Relaxed surfaces of Ti4Pd20In4Au11Ag (P2/m)

Miller indices refer to the conventional cell with roughly a = 9.7 Å, b = 5.7 Å, c = 23.4 Å, beta = 96.9°. A slab's termination, or an adsorbate's site, needn't be the most stable one. Unless it was free, the lattice is the bulk crystal's, which may come from another functional.

A (001) slab (2 Ag, 22 Au, 8 In, 40 Pd and 8 Ti atoms), relaxed in r2SCAN:
80
Lattice="5.6988 0 0 0 9.7046 0 0 0 35.4849" pbc="T T F"
Au 1.431 2.122 7.346
Au 4.268 2.122 7.346
Ag 0 4.534 7.298
Au 2.849 4.546 7.322
Au 1.415 6.972 7.343
Au 4.284 6.972 7.343
Au 0 9.397 7.307
Au 2.849 9.395 7.383
Au 0 1.362 9.804
In 2.849 1.369 9.822
Pd 1.428 3.816 9.786
Pd 4.271 3.816 9.786
In 0 6.219 9.804
Au 2.849 6.21 9.803
Pd 1.415 8.665 9.812
Pd 4.284 8.665 9.812
In 0 3.167 12.099
In 2.849 8.018 12.109
Pd 1.399 0.705 12.202
Pd 4.3 0.705 12.202
Au 2.849 3.153 12.173
Pd 1.449 5.555 12.196
Pd 4.249 5.555 12.196
Au 0 8.001 12.179
Ti 0 0.03 14.443
Ti 2.849 4.883 14.44
Pd 1.443 2.385 14.453
Pd 4.256 2.385 14.453
Pd 0 4.847 14.452
Pd 1.406 7.235 14.456
Pd 4.292 7.235 14.456
Pd 2.849 9.7 14.455
Pd 0 1.608 16.636
Ti 2.849 1.585 16.58
Pd 1.427 4.033 16.639
Pd 4.272 4.033 16.639
Ti 0 6.435 16.581
Pd 2.849 6.46 16.638
Pd 1.422 8.884 16.64
Pd 4.276 8.884 16.64
Pd 1.422 0.82 18.845
Pd 4.276 0.82 18.845
Pd 2.849 3.245 18.847
Pd 1.427 5.672 18.846
Pd 4.272 5.672 18.846
Pd 0 8.096 18.849
Ti 0 3.27 18.904
Ti 2.849 8.119 18.904
Pd 2.849 0.004 21.03
Pd 1.406 2.47 21.029
Pd 4.292 2.47 21.029
Ti 2.849 4.821 21.045
Pd 0 4.857 21.033
Pd 1.443 7.32 21.031
Pd 4.256 7.32 21.031
Ti 0 9.674 21.042
Au 0 1.703 23.306
Pd 1.449 4.149 23.289
Pd 4.249 4.149 23.289
Au 2.849 6.552 23.311
Pd 1.399 9 23.283
Pd 4.3 9 23.283
In 2.849 1.687 23.376
In 0 6.537 23.386
Pd 1.415 1.04 25.673
Pd 4.284 1.04 25.673
In 0 3.486 25.681
Au 2.849 3.495 25.681
Pd 1.428 5.889 25.699
Pd 4.271 5.889 25.699
Au 0 8.343 25.681
In 2.849 8.336 25.663
Au 2.849 0.31 28.102
Au 1.415 2.733 28.142
Au 4.284 2.733 28.142
Au 1.431 7.583 28.139
Au 4.268 7.583 28.139
Au 0 0.307 28.178
Ag 0 5.17 28.187
Au 2.849 5.158 28.163

A (001) slab with O added as an adsorbate (2 Ag, 22 Au, 8 In, 1 O, 40 Pd and 8 Ti atoms), relaxed in r2SCAN with the first 64 atoms held:
81
Lattice="5.6988 0 0 0 9.7046 0 0 0 35.4849" pbc="T T F"
Ag 0 4.534 6.048
Au 1.431 2.122 6.096
Au 4.268 2.122 6.096
Au 2.849 4.546 6.072
Au 1.415 6.972 6.093
Au 4.284 6.972 6.093
Au 0 9.397 6.057
Au 2.849 9.395 6.133
Pd 1.428 3.816 8.536
Pd 4.271 3.816 8.536
Au 0 1.362 8.554
In 2.849 1.369 8.572
In 0 6.219 8.554
Au 2.849 6.21 8.553
Pd 1.415 8.665 8.562
Pd 4.284 8.665 8.562
In 0 3.167 10.849
Au 2.849 3.153 10.923
Pd 1.449 5.555 10.946
Pd 4.249 5.555 10.946
Au 0 8.001 10.929
In 2.849 8.018 10.859
Pd 1.399 0.705 10.952
Pd 4.3 0.705 10.952
Ti 0 0.03 13.193
Pd 1.443 2.385 13.203
Pd 4.256 2.385 13.203
Pd 0 4.847 13.202
Ti 2.849 4.883 13.19
Pd 1.406 7.235 13.206
Pd 4.292 7.235 13.206
Pd 2.849 9.7 13.205
Ti 2.849 1.585 15.33
Ti 0 6.435 15.331
Pd 0 1.608 15.386
Pd 1.427 4.033 15.389
Pd 4.272 4.033 15.389
Pd 2.849 6.46 15.388
Pd 1.422 8.884 15.39
Pd 4.276 8.884 15.39
Pd 1.422 0.82 17.595
Pd 4.276 0.82 17.595
Pd 2.849 3.245 17.597
Pd 1.427 5.672 17.596
Pd 4.272 5.672 17.596
Pd 0 8.096 17.599
Ti 0 3.27 17.654
Ti 2.849 8.119 17.654
Pd 2.849 0.004 19.78
Pd 1.406 2.47 19.779
Pd 4.292 2.47 19.779
Ti 2.849 4.821 19.795
Pd 0 4.857 19.783
Pd 1.443 7.32 19.781
Pd 4.256 7.32 19.781
Ti 0 9.674 19.792
Pd 1.449 4.149 22.039
Pd 4.249 4.149 22.039
Pd 1.399 9 22.033
Pd 4.3 9 22.033
Au 0 1.703 22.056
In 2.849 1.687 22.126
In 0 6.537 22.136
Au 2.849 6.552 22.061
Pd 1.412 1.046 24.426
Pd 4.288 1.047 24.427
In 0 3.487 24.434
Pd 1.423 5.874 24.441
Pd 4.276 5.875 24.441
Au 0 8.339 24.411
In 2.85 8.323 24.389
Au 2.85 3.469 24.472
Au 2.85 0.283 26.802
Au 0.001 0.282 26.897
Au 1.49 2.715 26.932
Au 4.21 2.715 26.933
Au 2.85 5.221 26.863
Au 1.43 7.605 26.866
Au 4.27 7.605 26.867
Ag 0.001 5.241 26.983
O 0.001 3.378 28.244

A (001) slab with O added as an adsorbate (2 Ag, 22 Au, 8 In, 1 O, 40 Pd and 8 Ti atoms), relaxed in r2SCAN with the first 64 atoms held:
81
Lattice="5.6988 0 0 0 9.7046 0 0 0 35.4849" pbc="T T F"
Ag 0 4.534 6.048
Au 1.431 2.122 6.096
Au 4.268 2.122 6.096
Au 2.849 4.546 6.072
Au 1.415 6.972 6.093
Au 4.284 6.972 6.093
Au 0 9.397 6.057
Au 2.849 9.395 6.133
Pd 1.428 3.816 8.536
Pd 4.271 3.816 8.536
Au 0 1.362 8.554
In 2.849 1.369 8.572
In 0 6.219 8.554
Au 2.849 6.21 8.553
Pd 1.415 8.665 8.562
Pd 4.284 8.665 8.562
In 0 3.167 10.849
Au 2.849 3.153 10.923
Pd 1.449 5.555 10.946
Pd 4.249 5.555 10.946
Au 0 8.001 10.929
In 2.849 8.018 10.859
Pd 1.399 0.705 10.952
Pd 4.3 0.705 10.952
Ti 0 0.03 13.193
Pd 1.443 2.385 13.203
Pd 4.256 2.385 13.203
Pd 0 4.847 13.202
Ti 2.849 4.883 13.19
Pd 1.406 7.235 13.206
Pd 4.292 7.235 13.206
Pd 2.849 9.7 13.205
Ti 2.849 1.585 15.33
Ti 0 6.435 15.331
Pd 0 1.608 15.386
Pd 1.427 4.033 15.389
Pd 4.272 4.033 15.389
Pd 2.849 6.46 15.388
Pd 1.422 8.884 15.39
Pd 4.276 8.884 15.39
Pd 1.422 0.82 17.595
Pd 4.276 0.82 17.595
Pd 2.849 3.245 17.597
Pd 1.427 5.672 17.596
Pd 4.272 5.672 17.596
Pd 0 8.096 17.599
Ti 0 3.27 17.654
Ti 2.849 8.119 17.654
Pd 2.849 0.004 19.78
Pd 1.406 2.47 19.779
Pd 4.292 2.47 19.779
Ti 2.849 4.821 19.795
Pd 0 4.857 19.783
Pd 1.443 7.32 19.781
Pd 4.256 7.32 19.781
Ti 0 9.674 19.792
Pd 1.449 4.149 22.039
Pd 4.249 4.149 22.039
Pd 1.399 9 22.033
Pd 4.3 9 22.033
Au 0 1.703 22.056
In 2.849 1.687 22.126
In 0 6.537 22.136
Au 2.849 6.552 22.061
Pd 4.253 1.014 24.4
Au 2.813 3.483 24.438
In 5.686 3.482 24.421
In 2.833 8.312 24.387
Au 5.69 8.322 24.4
Pd 1.38 1.047 24.465
Pd 4.241 5.845 24.515
Pd 1.413 5.874 24.45
Au 2.834 0.217 26.836
Au 4.244 2.654 26.755
Au 4.264 7.558 26.844
Au 5.653 0.219 26.913
Au 1.394 2.548 26.931
Ag 5.656 5.156 26.945
Au 1.411 7.554 26.857
Au 2.925 5.207 27.06
O 1.471 4.211 28.193

A (001) slab with O added as an adsorbate (2 Ag, 22 Au, 8 In, 1 O, 40 Pd and 8 Ti atoms), relaxed in r2SCAN with the first 64 atoms held:
81
Lattice="5.6988 0 0 0 9.7046 0 0 0 35.4849" pbc="T T F"
Ag 0 4.534 6.048
Au 1.431 2.122 6.096
Au 4.268 2.122 6.096
Au 2.849 4.546 6.072
Au 1.415 6.972 6.093
Au 4.284 6.972 6.093
Au 0 9.397 6.057
Au 2.849 9.395 6.133
Pd 1.428 3.816 8.536
Pd 4.271 3.816 8.536
Au 0 1.362 8.554
In 2.849 1.369 8.572
In 0 6.219 8.554
Au 2.849 6.21 8.553
Pd 1.415 8.665 8.562
Pd 4.284 8.665 8.562
In 0 3.167 10.849
Au 2.849 3.153 10.923
Pd 1.449 5.555 10.946
Pd 4.249 5.555 10.946
Au 0 8.001 10.929
In 2.849 8.018 10.859
Pd 1.399 0.705 10.952
Pd 4.3 0.705 10.952
Ti 0 0.03 13.193
Pd 1.443 2.385 13.203
Pd 4.256 2.385 13.203
Pd 0 4.847 13.202
Ti 2.849 4.883 13.19
Pd 1.406 7.235 13.206
Pd 4.292 7.235 13.206
Pd 2.849 9.7 13.205
Ti 2.849 1.585 15.33
Ti 0 6.435 15.331
Pd 0 1.608 15.386
Pd 1.427 4.033 15.389
Pd 4.272 4.033 15.389
Pd 2.849 6.46 15.388
Pd 1.422 8.884 15.39
Pd 4.276 8.884 15.39
Pd 1.422 0.82 17.595
Pd 4.276 0.82 17.595
Pd 2.849 3.245 17.597
Pd 1.427 5.672 17.596
Pd 4.272 5.672 17.596
Pd 0 8.096 17.599
Ti 0 3.27 17.654
Ti 2.849 8.119 17.654
Pd 2.849 0.004 19.78
Pd 1.406 2.47 19.779
Pd 4.292 2.47 19.779
Ti 2.849 4.821 19.795
Pd 0 4.857 19.783
Pd 1.443 7.32 19.781
Pd 4.256 7.32 19.781
Ti 0 9.674 19.792
Pd 1.449 4.149 22.039
Pd 4.249 4.149 22.039
Pd 1.399 9 22.033
Pd 4.3 9 22.033
Au 0 1.703 22.056
In 2.849 1.687 22.126
In 0 6.537 22.136
Au 2.849 6.552 22.061
Pd 1.432 1.029 24.428
In 0.016 3.468 24.405
Au 2.856 3.478 24.403
Pd 4.296 5.865 24.423
Au 0.03 8.337 24.438
In 2.862 8.336 24.406
Pd 4.306 1.005 24.494
Pd 1.456 5.893 24.48
Au 4.293 2.741 26.845
Au 4.299 7.504 26.77
Au 2.927 0.326 26.877
Au 1.427 2.719 26.859
Ag 0.016 5.098 26.934
Au 2.888 5.087 26.906
Au 1.448 7.424 26.879
Au 5.618 0.357 27.075
O 1.478 9.146 28.157

A (001) slab with O2H added as an adsorbate (2 Ag, 22 Au, 1 H, 8 In, 2 O, 40 Pd and 8 Ti atoms), relaxed in r2SCAN with the first 64 atoms held:
83
Lattice="5.6988 0 0 0 9.7046 0 0 0 35.4849" pbc="T T F"
Ag 0 4.534 6.048
Au 1.431 2.122 6.096
Au 4.268 2.122 6.096
Au 2.849 4.546 6.072
Au 1.415 6.972 6.093
Au 4.284 6.972 6.093
Au 0 9.397 6.057
Au 2.849 9.395 6.133
Pd 1.428 3.816 8.536
Pd 4.271 3.816 8.536
Au 0 1.362 8.554
In 2.849 1.369 8.572
In 0 6.219 8.554
Au 2.849 6.21 8.553
Pd 1.415 8.665 8.562
Pd 4.284 8.665 8.562
In 0 3.167 10.849
Au 2.849 3.153 10.923
Pd 1.449 5.555 10.946
Pd 4.249 5.555 10.946
Au 0 8.001 10.929
In 2.849 8.018 10.859
Pd 1.399 0.705 10.952
Pd 4.3 0.705 10.952
Ti 0 0.03 13.193
Pd 1.443 2.385 13.203
Pd 4.256 2.385 13.203
Pd 0 4.847 13.202
Ti 2.849 4.883 13.19
Pd 1.406 7.235 13.206
Pd 4.292 7.235 13.206
Pd 2.849 9.7 13.205
Ti 2.849 1.585 15.33
Ti 0 6.435 15.331
Pd 0 1.608 15.386
Pd 1.427 4.033 15.389
Pd 4.272 4.033 15.389
Pd 2.849 6.46 15.388
Pd 1.422 8.884 15.39
Pd 4.276 8.884 15.39
Pd 1.422 0.82 17.595
Pd 4.276 0.82 17.595
Pd 2.849 3.245 17.597
Pd 1.427 5.672 17.596
Pd 4.272 5.672 17.596
Pd 0 8.096 17.599
Ti 0 3.27 17.654
Ti 2.849 8.119 17.654
Pd 2.849 0.004 19.78
Pd 1.406 2.47 19.779
Pd 4.292 2.47 19.779
Ti 2.849 4.821 19.795
Pd 0 4.857 19.783
Pd 1.443 7.32 19.781
Pd 4.256 7.32 19.781
Ti 0 9.674 19.792
Pd 1.449 4.149 22.039
Pd 4.249 4.149 22.039
Pd 1.399 9 22.033
Pd 4.3 9 22.033
Au 0 1.703 22.056
In 2.849 1.687 22.126
In 0 6.537 22.136
Au 2.849 6.552 22.061
Pd 1.426 1.011 24.404
Au 2.858 3.483 24.426
In 5.694 3.482 24.428
In 2.851 8.32 24.399
Au 5.694 8.331 24.417
Pd 4.299 1.053 24.467
Pd 1.416 5.867 24.453
Pd 4.267 5.875 24.456
Au 1.444 2.624 26.782
Au 2.786 5.109 26.844
Au 0.02 0.212 26.929
Au 2.856 0.211 26.855
Au 4.283 2.611 26.904
Au 1.42 7.523 26.881
Au 4.258 7.513 26.864
Ag 5.69 5.116 26.983
O 4.878 3.779 28.752
O 3.776 4.537 29.315
H 3.279 3.846 29.776

A (001) slab with O2H added as an adsorbate (2 Ag, 22 Au, 1 H, 8 In, 2 O, 40 Pd and 8 Ti atoms), relaxed in r2SCAN with the first 64 atoms held:
83
Lattice="5.6988 0 0 0 9.7046 0 0 0 35.4849" pbc="T T F"
Ag 0 4.534 6.048
Au 1.431 2.122 6.096
Au 4.268 2.122 6.096
Au 2.849 4.546 6.072
Au 1.415 6.972 6.093
Au 4.284 6.972 6.093
Au 0 9.397 6.057
Au 2.849 9.395 6.133
Pd 1.428 3.816 8.536
Pd 4.271 3.816 8.536
Au 0 1.362 8.554
In 2.849 1.369 8.572
In 0 6.219 8.554
Au 2.849 6.21 8.553
Pd 1.415 8.665 8.562
Pd 4.284 8.665 8.562
In 0 3.167 10.849
Au 2.849 3.153 10.923
Pd 1.449 5.555 10.946
Pd 4.249 5.555 10.946
Au 0 8.001 10.929
In 2.849 8.018 10.859
Pd 1.399 0.705 10.952
Pd 4.3 0.705 10.952
Ti 0 0.03 13.193
Pd 1.443 2.385 13.203
Pd 4.256 2.385 13.203
Pd 0 4.847 13.202
Ti 2.849 4.883 13.19
Pd 1.406 7.235 13.206
Pd 4.292 7.235 13.206
Pd 2.849 9.7 13.205
Ti 2.849 1.585 15.33
Ti 0 6.435 15.331
Pd 0 1.608 15.386
Pd 1.427 4.033 15.389
Pd 4.272 4.033 15.389
Pd 2.849 6.46 15.388
Pd 1.422 8.884 15.39
Pd 4.276 8.884 15.39
Pd 1.422 0.82 17.595
Pd 4.276 0.82 17.595
Pd 2.849 3.245 17.597
Pd 1.427 5.672 17.596
Pd 4.272 5.672 17.596
Pd 0 8.096 17.599
Ti 0 3.27 17.654
Ti 2.849 8.119 17.654
Pd 2.849 0.004 19.78
Pd 1.406 2.47 19.779
Pd 4.292 2.47 19.779
Ti 2.849 4.821 19.795
Pd 0 4.857 19.783
Pd 1.443 7.32 19.781
Pd 4.256 7.32 19.781
Ti 0 9.674 19.792
Pd 1.449 4.149 22.039
Pd 4.249 4.149 22.039
Pd 1.399 9 22.033
Pd 4.3 9 22.033
Au 0 1.703 22.056
In 2.849 1.687 22.126
In 0 6.537 22.136
Au 2.849 6.552 22.061
Pd 4.273 1.01 24.403
In 0.02 3.479 24.431
Au 2.857 3.481 24.426
Au 0.007 8.33 24.416
In 2.849 8.323 24.398
Pd 1.404 1.055 24.475
Pd 1.438 5.873 24.457
Pd 4.273 5.867 24.462
Au 4.315 2.635 26.789
Au 0.008 0.212 26.933
Au 2.877 0.218 26.859
Au 1.458 2.607 26.916
Au 2.893 5.113 26.891
Ag 5.696 5.125 26.918
Au 1.445 7.522 26.868
Au 4.282 7.525 26.88
O 1.834 3.738 28.818
O 0.673 4.53 29.187
H 0.112 3.874 29.627
